Relaxed crystal structures

Zn4BeTe5 (I-4), relaxed in r2SCAN+rVV10:
{"group": "I-4", "cell": {"a": 9.464, "c": 5.997}, "sites": [["Be", "2a", 0, 0, 0], ["Zn", "8g", 0.399, 0.2039, -0.0001], ["Te", "8g", 0.191, 0.0938, 0.2344], ["Te", "2c", 0, 0.5, 0.25]]}

ZnAlSbTe (Pmm2), relaxed in r2SCAN+rVV10:
{"group": "Pmm2", "cell": {"a": 4.333, "b": 13, "c": 6.105}, "sites": [["Al", "1a", 0, 0, 0], ["Sb", "1c", 0.5, 0, 0.2531], ["Al", "2h", 0.5, 0.165, 0.5128], ["Sb", "2g", 0, 0.1701, 0.761], ["Zn", "2g", 0, 0.3297, 0.0148], ["Te", "2h", 0.5, 0.3366, 0.2702], ["Zn", "1d", 0.5, 0.5, 0.5325], ["Te", "1b", 0, 0.5, 0.7782]]}

BeInAsTe (Pmn21), relaxed in r2SCAN+rVV10:
{"group": "Pmn2_1", "cell": {"a": 4.156, "b": 8.252, "c": 5.866}, "sites": [["In", "2a", 0, 0.117, 0], ["As", "2a", 0, 0.8503, 0.7616], ["Be", "2a", 0, 0.6234, 0.965], ["Te", "2a", 0, 0.3915, 0.7001]]}

ZnGaAsTe (Pmn21), relaxed in r2SCAN+rVV10:
{"group": "Pmn2_1", "cell": {"a": 4.093, "b": 7.247, "c": 6.782}, "sites": [["Ga", "2a", 0, 0.0616, 0], ["As", "2a", 0, 0.0798, 0.3633], ["Zn", "2a", 0, 0.3954, 0.4777], ["Te", "2a", 0, 0.4074, 0.8646]]}
